Relaxed structures: Fm-3m SrO(100) on Fm-3m CaO(100)

8 cells of SrO(100) on 9 of CaO(100), with [010] along [011]; the film is strained by −1.3% and −1.3% in the plane and +0.9% along its normal. The learned potential PET-MAD placed the film on the substrate, for up to three pairs of terminations. DFT then relaxed up to 6 Å on each side of the interface, with the rest of the substrate held and the rest of the film rigid, and the same atoms of each slab alone.

The interface (72 Ca, 128 O and 56 Sr atoms), relaxed in r2SCAN+rVV10:
256
Lattice="10.1675 0 0 0 10.1675 0 0 0 50.4" pbc="T T F"
Ca 1.696 1.692 7.563
Ca 5.085 1.692 7.563
Ca 8.474 1.692 7.563
O -0.001 3.386 7.594
O 3.389 3.386 7.594
O 6.778 3.386 7.594
Ca 1.696 5.081 7.563
Ca 5.085 5.081 7.563
Ca 8.474 5.081 7.563
O -0.001 6.775 7.594
O 3.389 6.775 7.594
O 6.778 6.775 7.594
Ca 1.696 8.47 7.563
Ca 5.085 8.47 7.563
Ca 8.474 8.47 7.563
O -0.001 10.165 7.594
O 3.389 10.165 7.594
O 6.778 10.165 7.594
O 1.694 1.694 9.939
O 5.083 1.694 9.939
O 8.472 1.694 9.939
Ca 0.001 3.388 9.929
Ca 3.39 3.388 9.929
Ca 6.779 3.388 9.929
O 1.694 5.084 9.939
O 5.083 5.084 9.939
O 8.472 5.084 9.939
Ca 0.001 6.777 9.929
Ca 3.39 6.777 9.929
Ca 6.779 6.777 9.929
O 1.694 8.473 9.939
O 5.083 8.473 9.939
O 8.472 8.473 9.939
Ca 0.001 10.166 9.929
Ca 3.39 10.166 9.929
Ca 6.779 10.166 9.929
O 0 0 12.321
O 3.389 0 12.321
O 6.778 0 12.321
Ca 1.695 1.695 12.321
Ca 5.084 1.695 12.321
Ca 8.473 1.695 12.321
O 0 3.389 12.321
O 3.389 3.389 12.321
O 6.778 3.389 12.321
Ca 1.695 5.084 12.321
Ca 5.084 5.084 12.321
Ca 8.473 5.084 12.321
O 0 6.778 12.321
O 3.389 6.778 12.321
O 6.778 6.778 12.321
Ca 1.695 8.473 12.321
Ca 5.084 8.473 12.321
Ca 8.473 8.473 12.321
Ca 0 0 14.717
Ca 3.389 0 14.717
Ca 6.778 0 14.717
O 1.695 1.695 14.717
O 5.084 1.695 14.717
O 8.473 1.695 14.717
Ca 0 3.389 14.717
Ca 3.389 3.389 14.717
Ca 6.778 3.389 14.717
O 1.695 5.084 14.717
O 5.084 5.084 14.717
O 8.473 5.084 14.717
Ca 0 6.778 14.717
Ca 3.389 6.778 14.717
Ca 6.778 6.778 14.717
O 1.695 8.473 14.717
O 5.084 8.473 14.717
O 8.473 8.473 14.717
O 0 0 17.114
O 3.389 0 17.114
O 6.778 0 17.114
Ca 1.695 1.695 17.114
Ca 5.084 1.695 17.114
Ca 8.473 1.695 17.114
O 0 3.389 17.114
O 3.389 3.389 17.114
O 6.778 3.389 17.114
Ca 1.695 5.084 17.114
Ca 5.084 5.084 17.114
Ca 8.473 5.084 17.114
O 0 6.778 17.114
O 3.389 6.778 17.114
O 6.778 6.778 17.114
Ca 1.695 8.473 17.114
Ca 5.084 8.473 17.114
Ca 8.473 8.473 17.114
Ca 0 0 19.511
Ca 3.389 0 19.511
Ca 6.778 0 19.511
O 1.695 1.695 19.511
O 5.084 1.695 19.511
O 8.473 1.695 19.511
Ca 0 3.389 19.511
Ca 3.389 3.389 19.511
Ca 6.778 3.389 19.511
O 1.695 5.084 19.511
O 5.084 5.084 19.511
O 8.473 5.084 19.511
Ca 0 6.778 19.511
Ca 3.389 6.778 19.511
Ca 6.778 6.778 19.511
O 1.695 8.473 19.511
O 5.084 8.473 19.511
O 8.473 8.473 19.511
O 0.004 0.02 21.912
Ca 1.715 1.697 21.884
Ca 5.094 1.691 21.915
Ca 8.445 1.695 21.895
O 0.003 3.369 21.913
O 3.379 3.397 21.907
O 6.787 3.405 21.905
Ca 1.674 5.109 21.91
Ca 5.082 5.062 21.888
Ca 8.495 5.099 21.905
O 3.411 6.779 21.912
O 6.761 6.778 21.913
O 10.162 6.781 21.873
Ca 1.677 8.448 21.908
Ca 5.082 8.499 21.892
Ca 8.491 8.459 21.904
O 3.376 10.162 21.907
O 6.789 10.154 21.904
Ca 0.005 0.028 24.199
O 5.095 1.693 24.184
Ca 0.004 3.36 24.212
O 1.679 5.108 24.222
O 8.493 5.094 24.234
Ca 3.421 6.779 24.225
Ca 6.753 6.777 24.188
O 1.682 8.451 24.226
O 8.489 8.465 24.235
O 1.725 1.698 24.298
O 8.437 1.697 24.267
Ca 3.372 3.405 24.257
Ca 6.799 3.42 24.288
O 5.078 5.053 24.285
O 5.079 8.509 24.278
Ca 6.804 10.138 24.306
Ca 3.365 10.153 24.265
Ca 10.151 6.785 24.462
O 9.996 6.834 27.191
Sr 2.329 1.753 27.258
Sr 7.465 1.754 27.299
Sr 4.905 4.323 27.278
Sr 2.345 6.84 27.35
Sr 4.904 9.354 27.286
O 7.412 9.411 27.343
O 4.887 1.758 27.435
O 9.99 1.758 27.388
O 2.383 4.269 27.391
O 7.414 4.267 27.359
Sr 9.973 4.311 27.35
O 4.889 6.836 27.385
Sr 7.454 6.841 27.361
O 2.384 9.408 27.381
Sr 9.973 9.365 27.352
O 9.975 4.321 29.838
O 2.334 6.841 29.843
O 7.464 6.842 29.827
O 9.974 9.357 29.832
O 2.34 1.754 29.895
Sr 4.889 1.758 29.864
O 7.456 1.753 29.874
Sr 9.99 1.757 29.883
Sr 2.377 4.274 29.875
O 4.904 4.314 29.885
Sr 7.419 4.276 29.881
Sr 4.892 6.837 29.886
Sr 9.989 6.838 29.901
Sr 2.377 9.405 29.875
O 4.904 9.364 29.879
Sr 7.419 9.403 29.881
Sr 2.356 1.756 32.468
O 4.898 1.756 32.468
Sr 7.44 1.756 32.468
O 9.982 1.756 32.468
O 2.356 4.298 32.468
Sr 4.898 4.298 32.468
O 7.44 4.298 32.468
Sr 9.982 4.298 32.468
Sr 2.356 6.84 32.468
O 4.898 6.84 32.468
Sr 7.44 6.84 32.468
O 9.982 6.84 32.468
O 2.356 9.381 32.468
Sr 4.898 9.381 32.468
O 7.44 9.381 32.468
Sr 9.982 9.381 32.468
O 2.356 1.756 35.065
Sr 4.898 1.756 35.065
O 7.44 1.756 35.065
Sr 9.982 1.756 35.065
Sr 2.356 4.298 35.065
O 4.898 4.298 35.065
Sr 7.44 4.298 35.065
O 9.982 4.298 35.065
O 2.356 6.84 35.065
Sr 4.898 6.84 35.065
O 7.44 6.84 35.065
Sr 9.982 6.84 35.065
Sr 2.356 9.381 35.065
O 4.898 9.381 35.065
Sr 7.44 9.381 35.065
O 9.982 9.381 35.065
Sr 2.356 1.756 37.663
O 4.898 1.756 37.663
Sr 7.44 1.756 37.663
O 9.982 1.756 37.663
O 2.356 4.298 37.663
Sr 4.898 4.298 37.663
O 7.44 4.298 37.663
Sr 9.982 4.298 37.663
Sr 2.356 6.84 37.663
O 4.898 6.84 37.663
Sr 7.44 6.84 37.663
O 9.982 6.84 37.663
O 2.356 9.381 37.663
Sr 4.898 9.381 37.663
O 7.44 9.381 37.663
Sr 9.982 9.381 37.663
O 2.355 1.754 40.256
Sr 4.898 1.756 40.26
O 7.438 1.754 40.256
Sr 9.982 1.756 40.26
Sr 2.356 4.298 40.26
O 4.896 4.296 40.256
Sr 7.44 4.298 40.26
O 9.98 4.296 40.256
O 2.355 6.838 40.256
Sr 4.898 6.839 40.26
O 7.438 6.838 40.256
Sr 9.982 6.839 40.26
Sr 2.356 9.381 40.26
O 4.896 9.38 40.256
Sr 7.44 9.381 40.26
O 9.98 9.38 40.256
O 4.897 1.749 42.755
O 9.98 1.749 42.755
Sr 2.355 1.753 42.831
Sr 7.439 1.753 42.831
O 2.355 4.291 42.755
Sr 4.897 4.295 42.831
O 7.439 4.291 42.755
Sr 9.981 4.295 42.831
Sr 2.355 6.837 42.831
O 4.897 6.833 42.755
Sr 7.439 6.837 42.831
O 9.98 6.833 42.755
O 2.355 9.374 42.755
Sr 4.897 9.379 42.831
O 7.439 9.374 42.755
Sr 9.981 9.379 42.831

The strained slab of Fm-3m SrO(100) alone (56 O and 56 Sr atoms), relaxed in r2SCAN+rVV10:
112
Lattice="10.1675 0 0 0 10.1675 0 0 0 28.8" pbc="T T F"
Sr 2.357 1.756 6.652
O 4.898 1.755 6.714
Sr 7.44 1.756 6.652
O 9.982 1.755 6.714
O 2.357 4.297 6.714
Sr 4.898 4.298 6.652
O 7.44 4.297 6.714
Sr 9.982 4.298 6.652
Sr 2.357 6.84 6.652
O 4.898 6.839 6.714
Sr 7.44 6.84 6.652
O 9.982 6.839 6.714
O 2.357 9.381 6.714
Sr 4.898 9.382 6.652
O 7.44 9.381 6.714
Sr 9.982 9.382 6.652
O 2.357 1.757 9.19
Sr 4.899 1.757 9.217
O 7.44 1.757 9.19
Sr 9.982 1.757 9.217
Sr 2.357 4.299 9.217
O 4.899 4.298 9.19
Sr 7.44 4.299 9.217
O 9.982 4.298 9.19
O 2.357 6.84 9.19
Sr 4.899 6.841 9.217
O 7.44 6.84 9.19
Sr 9.982 6.841 9.217
Sr 2.357 9.383 9.217
O 4.899 9.382 9.19
Sr 7.44 9.383 9.217
O 9.982 9.382 9.19
Sr 2.357 1.758 11.802
O 4.899 1.758 11.802
Sr 7.441 1.758 11.802
O 9.983 1.758 11.802
O 2.357 4.3 11.802
Sr 4.899 4.3 11.802
O 7.441 4.3 11.802
Sr 9.983 4.3 11.802
Sr 2.357 6.842 11.802
O 4.899 6.842 11.802
Sr 7.441 6.842 11.802
O 9.983 6.842 11.802
O 2.357 9.383 11.802
Sr 4.899 9.383 11.802
O 7.441 9.383 11.802
Sr 9.983 9.383 11.802
O 2.357 1.758 14.4
Sr 4.899 1.758 14.4
O 7.441 1.758 14.4
Sr 9.983 1.758 14.4
Sr 2.357 4.3 14.4
O 4.899 4.3 14.4
Sr 7.441 4.3 14.4
O 9.983 4.3 14.4
O 2.357 6.842 14.4
Sr 4.899 6.842 14.4
O 7.441 6.842 14.4
Sr 9.983 6.842 14.4
Sr 2.357 9.383 14.4
O 4.899 9.383 14.4
Sr 7.441 9.383 14.4
O 9.983 9.383 14.4
Sr 2.357 1.758 16.998
O 4.899 1.758 16.998
Sr 7.441 1.758 16.998
O 9.983 1.758 16.998
O 2.357 4.3 16.998
Sr 4.899 4.3 16.998
O 7.441 4.3 16.998
Sr 9.983 4.3 16.998
Sr 2.357 6.842 16.998
O 4.899 6.842 16.998
Sr 7.441 6.842 16.998
O 9.983 6.842 16.998
O 2.357 9.383 16.998
Sr 4.899 9.383 16.998
O 7.441 9.383 16.998
Sr 9.983 9.383 16.998
O 2.356 1.757 19.591
Sr 4.899 1.758 19.595
O 7.439 1.757 19.591
Sr 9.983 1.758 19.595
Sr 2.357 4.3 19.595
O 4.898 4.298 19.591
Sr 7.441 4.3 19.595
O 9.981 4.298 19.591
O 2.356 6.84 19.591
Sr 4.899 6.842 19.595
O 7.439 6.84 19.591
Sr 9.983 6.842 19.595
Sr 2.357 9.383 19.595
O 4.898 9.382 19.591
Sr 7.441 9.383 19.595
O 9.981 9.382 19.591
O 4.898 1.751 22.09
O 9.982 1.751 22.09
O 2.356 4.293 22.09
O 7.44 4.293 22.09
O 4.898 6.835 22.09
O 9.982 6.835 22.09
O 2.356 9.377 22.09
O 7.44 9.377 22.09
Sr 2.356 1.755 22.166
Sr 7.44 1.755 22.166
Sr 4.898 4.297 22.166
Sr 9.982 4.297 22.166
Sr 2.356 6.839 22.166
Sr 7.44 6.839 22.166
Sr 4.898 9.381 22.166
Sr 9.982 9.381 22.166
